Relaxed structures: Pm-3m RbCaF3(100) on P42/mnm MnO2(100)

2 cells of RbCaF3(100) on 3 of MnO2(100), with [010] along [010]; the film is strained by −1.3% and −3.2% in the plane and +1.1% along its normal. The learned potential PET-MAD placed the film on the substrate, for up to three pairs of terminations. DFT then relaxed up to 6 Å on each side of the interface, with the rest of the substrate held and the rest of the film rigid, and the same atoms of each slab alone.

The interface (10 Ca, 30 F, 30 Mn, 60 O and 10 Rb atoms), relaxed in r2SCAN+rVV10:
140
Lattice="0 4.3807 0 -8.5874 0 0 0 0 57.6" pbc="T T F"
O -5.727 2.79 6.766
O -2.865 2.79 6.766
O -0.003 2.79 6.766
Mn -7.158 2.264 7.739
Mn -4.296 2.264 7.739
Mn -1.433 2.264 7.739
O -8.586 1.186 8.51
O -5.723 1.186 8.51
O -2.861 1.186 8.51
O -7.157 3.455 9.134
O -4.294 3.455 9.134
O -1.432 3.455 9.134
Mn -5.725 4.377 9.947
Mn -2.862 4.377 9.947
Mn 0 4.377 9.947
O -7.156 0.852 10.793
O -4.293 0.852 10.793
O -1.431 0.852 10.793
O -5.725 3.041 11.305
O -2.863 3.041 11.305
O 0 3.041 11.305
Mn -7.156 2.19 12.159
Mn -4.294 2.19 12.159
Mn -1.431 2.19 12.159
O -5.725 1.333 13.016
O -2.862 1.333 13.016
O 0 1.333 13.016
O -7.156 3.524 13.493
O -4.294 3.524 13.493
O -1.431 3.524 13.493
Mn -5.725 0 14.35
Mn -2.862 0 14.35
Mn 0 0 14.35
O -7.156 0.857 15.207
O -4.294 0.857 15.207
O -1.431 0.857 15.207
O -5.725 3.047 15.683
O -2.862 3.047 15.683
O 0 3.047 15.683
Mn -7.156 2.19 16.54
Mn -4.294 2.19 16.54
Mn -1.431 2.19 16.54
O -5.725 1.333 17.397
O -2.862 1.333 17.397
O 0 1.333 17.397
O -7.156 3.524 17.874
O -4.294 3.524 17.874
O -1.431 3.524 17.874
Mn -5.725 0 18.731
Mn -2.862 0 18.731
Mn 0 0 18.731
O -7.156 0.857 19.588
O -4.294 0.857 19.588
O -1.431 0.857 19.588
O -5.725 3.047 20.064
O -2.862 3.047 20.064
O 0 3.047 20.064
Mn -7.156 2.19 20.921
Mn -4.294 2.19 20.921
Mn -1.431 2.19 20.921
O -5.725 1.333 21.778
O -2.862 1.333 21.778
O 0 1.333 21.778
O -7.156 3.524 22.255
O -4.294 3.524 22.255
O -1.431 3.524 22.255
Mn -5.725 0 23.111
Mn -2.862 0 23.111
Mn 0 0 23.111
O -4.294 0.868 23.941
O -7.161 0.861 23.952
O -1.427 0.861 23.952
O -5.733 3.063 24.489
O -2.855 3.063 24.489
O 0 3.053 24.501
Mn -7.174 2.173 25.336
Mn -4.294 2.211 25.3
Mn -1.414 2.173 25.336
O -5.714 1.261 26.104
O -2.875 1.261 26.104
O 0 1.24 26.163
O -7.137 3.378 26.747
O -4.294 3.399 26.73
O -1.452 3.378 26.747
Mn -5.737 0.075 27.43
Mn -2.853 0.075 27.43
Mn -0.001 4.324 27.571
O -4.295 0.726 28.367
O -7.125 0.763 28.352
O -1.463 0.764 28.352
F -0.002 3.287 29.185
Ca -0.014 1.241 30.414
Ca -4.309 1.33 30.696
F -4.313 3.516 30.904
F -6.522 1.462 31
F -2.095 1.474 30.989
F -0.02 1.015 32.734
F -4.305 1.254 32.908
Rb -6.365 3.485 32.953
Rb -2.255 3.482 32.955
F -6.457 1.22 35.086
Ca -4.31 1.22 35.086
F -2.163 1.22 35.086
Ca -0.017 1.22 35.086
F -4.31 3.41 35.086
F -0.017 3.41 35.086
F -4.31 1.22 37.328
F -0.017 1.22 37.328
Rb -6.457 3.41 37.328
Rb -2.163 3.41 37.328
F -6.457 1.22 39.571
Ca -4.31 1.22 39.571
F -2.163 1.22 39.571
Ca -0.017 1.22 39.571
F -4.31 3.41 39.571
F -0.017 3.41 39.571
F -4.31 1.22 41.813
F -0.017 1.22 41.813
Rb -6.457 3.41 41.813
Rb -2.163 3.41 41.813
F -6.457 1.22 44.055
Ca -4.31 1.22 44.055
F -2.163 1.22 44.055
Ca -0.017 1.22 44.055
F -4.31 3.41 44.055
F -0.017 3.41 44.055
F -4.311 1.222 46.29
F -0.018 1.222 46.29
Rb -6.463 3.406 46.267
Rb -2.17 3.406 46.267
F -6.462 1.213 48.513
Ca -4.316 1.218 48.54
F -2.168 1.213 48.513
Ca -0.022 1.218 48.54
F -4.316 3.409 48.509
F -0.022 3.409 48.509
Rb -6.46 3.409 50.59
Rb -2.166 3.409 50.59
F -4.311 1.223 50.765
F -0.017 1.223 50.765

The strained slab of Pm-3m RbCaF3(100) alone (10 Ca, 30 F and 10 Rb atoms), relaxed in r2SCAN+rVV10:
50
Lattice="0 4.3807 0 -8.5874 0 0 0 0 33.6" pbc="T T F"
F -6.46 1.194 6.662
F -2.166 1.193 6.656
Ca -4.312 1.197 6.859
Ca -0.019 1.192 6.858
F -4.313 3.387 7.027
F -0.02 3.383 7.025
F -4.312 1.198 9.047
F -0.021 1.193 9.047
Rb -6.457 3.382 9.034
Rb -2.167 3.382 9.036
F -6.458 1.193 11.285
Ca -4.311 1.193 11.285
F -2.164 1.193 11.285
Ca -0.018 1.193 11.285
F -4.311 3.384 11.285
F -0.018 3.384 11.285
F -4.311 1.193 13.527
F -0.018 1.193 13.527
Rb -6.458 3.384 13.527
Rb -2.164 3.384 13.527
F -6.458 1.193 15.77
Ca -4.311 1.193 15.77
F -2.164 1.193 15.77
Ca -0.018 1.193 15.77
F -4.311 3.384 15.77
F -0.018 3.384 15.77
F -4.311 1.193 18.012
F -0.018 1.193 18.012
Rb -6.458 3.384 18.012
Rb -2.164 3.384 18.012
F -6.458 1.193 20.254
Ca -4.311 1.193 20.254
F -2.164 1.193 20.254
Ca -0.018 1.193 20.254
F -4.311 3.384 20.254
F -0.018 3.384 20.254
F -4.312 1.195 22.488
F -0.018 1.195 22.488
Rb -6.464 3.38 22.466
Rb -2.171 3.38 22.466
F -6.462 1.187 24.712
Ca -4.316 1.191 24.738
F -2.169 1.187 24.712
Ca -0.023 1.191 24.738
F -4.316 3.383 24.708
F -0.023 3.383 24.708
Rb -6.461 3.383 26.789
Rb -2.167 3.383 26.789
F -4.312 1.197 26.964
F -0.018 1.197 26.964

The interface (10 Ca, 30 F, 30 Mn, 60 O and 10 Rb atoms), relaxed in r2SCAN+rVV10:
140
Lattice="0 4.3807 0 -8.5874 0 0 0 0 60.48" pbc="T T F"
O -5.727 2.79 7.897
O -2.865 2.79 7.897
O -0.003 2.79 7.897
Mn -7.158 2.264 8.871
Mn -4.296 2.264 8.871
Mn -1.433 2.264 8.871
O -8.586 1.186 9.642
O -5.723 1.186 9.642
O -2.861 1.186 9.642
O -7.157 3.455 10.266
O -4.294 3.455 10.266
O -1.432 3.455 10.266
Mn -5.725 4.377 11.078
Mn -2.862 4.377 11.078
Mn 0 4.377 11.078
O -7.156 0.852 11.925
O -4.293 0.852 11.925
O -1.431 0.852 11.925
O -5.725 3.041 12.436
O -2.863 3.041 12.436
O 0 3.041 12.436
Mn -7.156 2.19 13.291
Mn -4.294 2.19 13.291
Mn -1.431 2.19 13.291
O -5.725 1.333 14.148
O -2.862 1.333 14.148
O 0 1.333 14.148
O -7.156 3.524 14.625
O -4.294 3.524 14.625
O -1.431 3.524 14.625
Mn -5.725 0 15.482
Mn -2.862 0 15.482
Mn 0 0 15.482
O -7.156 0.857 16.338
O -4.294 0.857 16.338
O -1.431 0.857 16.338
O -5.725 3.047 16.815
O -2.862 3.047 16.815
O 0 3.047 16.815
Mn -7.156 2.19 17.672
Mn -4.294 2.19 17.672
Mn -1.431 2.19 17.672
O -5.725 1.333 18.529
O -2.862 1.333 18.529
O 0 1.333 18.529
O -7.156 3.524 19.006
O -4.294 3.524 19.006
O -1.431 3.524 19.006
Mn -5.725 0 19.862
Mn -2.862 0 19.862
Mn 0 0 19.862
O -7.156 0.857 20.719
O -4.294 0.857 20.719
O -1.431 0.857 20.719
O -5.725 3.047 21.196
O -2.862 3.047 21.196
O 0 3.047 21.196
Mn -7.156 2.19 22.053
Mn -4.294 2.19 22.053
Mn -1.431 2.19 22.053
O -5.725 1.333 22.91
O -2.862 1.333 22.91
O 0 1.333 22.91
O -7.156 3.524 23.386
O -4.294 3.524 23.386
O -1.431 3.524 23.386
Mn -5.725 0 24.243
Mn -2.862 0 24.243
Mn 0 0 24.243
O -7.155 0.857 25.087
O -4.295 0.857 25.087
O -1.431 0.857 25.085
O -8.585 3.054 25.62
O -5.725 3.052 25.623
O -2.865 3.054 25.62
Mn -7.154 2.19 26.46
Mn -4.296 2.19 26.46
Mn -1.431 2.192 26.452
O -5.725 1.262 27.287
O -2.862 1.266 27.27
O -0.001 1.266 27.27
O -7.155 3.387 27.866
O -4.295 3.387 27.866
O -1.431 3.389 27.853
Mn -5.725 0.041 28.619
Mn -2.857 0.049 28.594
Mn -0.005 0.049 28.594
O -7.17 0.663 29.535
O -4.28 0.661 29.536
O -1.431 0.672 29.522
F -5.747 3.248 32.179
F -1.43 3.24 32.212
Rb -7.896 1.101 32.397
Rb -3.565 1.098 32.399
Ca -5.733 3.263 34.424
Ca -1.438 3.262 34.447
F -5.732 1.072 34.469
F -1.439 1.071 34.493
F -7.879 3.263 34.52
F -3.587 3.266 34.482
Rb -7.876 1.07 36.715
Rb -3.59 1.068 36.716
F -5.723 3.257 36.68
F -1.448 3.257 36.69
F -5.732 1.067 38.916
F -1.439 1.067 38.916
F -7.879 3.258 38.916
Ca -5.732 3.258 38.916
F -3.586 3.258 38.916
Ca -1.439 3.258 38.916
Rb -7.879 1.067 41.159
Rb -3.586 1.067 41.159
F -5.732 3.258 41.159
F -1.439 3.258 41.159
F -5.732 1.067 43.401
F -1.439 1.067 43.401
F -7.879 3.258 43.401
Ca -5.732 3.258 43.401
F -3.586 3.258 43.401
Ca -1.439 3.258 43.401
Rb -7.879 1.067 45.643
Rb -3.586 1.067 45.643
F -5.732 3.258 45.643
F -1.439 3.258 45.643
F -5.732 1.067 47.885
F -1.439 1.067 47.885
F -7.879 3.258 47.885
Ca -5.732 3.258 47.885
F -3.586 3.258 47.885
Ca -1.439 3.258 47.885
Rb -7.881 1.071 50.141
Rb -3.588 1.071 50.141
F -5.74 3.255 50.13
F -1.446 3.255 50.13
F -5.733 1.066 52.175
F -1.44 1.066 52.175
Ca -5.734 3.256 52.318
Ca -1.441 3.256 52.318
F -7.882 3.252 52.542
F -3.588 3.252 52.542

The strained slab of Pm-3m RbCaF3(100) alone (10 Ca, 30 F and 10 Rb atoms), relaxed in r2SCAN+rVV10:
50
Lattice="0 4.3807 0 -8.5874 0 0 0 0 33.6" pbc="T T F"
F -5.814 3.271 6.645
F -1.373 3.268 6.646
Rb -7.87 1.073 6.813
Rb -3.57 1.053 6.82
F -3.584 3.253 8.794
F -5.723 1.07 8.894
F -1.445 1.069 8.897
Ca -5.735 3.26 8.86
Ca -1.434 3.26 8.863
F -7.878 3.253 9.018
Rb -7.88 1.072 11.132
Rb -3.586 1.075 11.145
F -5.679 3.26 11.11
F -1.489 3.261 11.111
F -5.731 1.071 13.343
F -1.437 1.071 13.343
F -7.878 3.261 13.343
Ca -5.731 3.261 13.343
F -3.584 3.261 13.343
Ca -1.437 3.261 13.343
Rb -7.878 1.071 15.585
Rb -3.584 1.071 15.585
F -5.731 3.261 15.585
F -1.437 3.261 15.585
F -5.731 1.071 17.827
F -1.437 1.071 17.827
F -7.878 3.261 17.827
Ca -5.731 3.261 17.827
F -3.584 3.261 17.827
Ca -1.437 3.261 17.827
Rb -7.878 1.071 20.069
Rb -3.584 1.071 20.069
F -5.731 3.261 20.069
F -1.437 3.261 20.069
F -5.731 1.071 22.311
F -1.437 1.071 22.311
F -7.878 3.261 22.311
Ca -5.731 3.261 22.311
F -3.584 3.261 22.311
Ca -1.437 3.261 22.311
Rb -7.88 1.074 24.568
Rb -3.586 1.074 24.568
F -5.739 3.258 24.557
F -1.445 3.258 24.557
F -5.732 1.069 26.601
F -1.438 1.069 26.601
Ca -5.733 3.26 26.744
Ca -1.439 3.26 26.744
F -7.88 3.256 26.968
F -3.587 3.256 26.968
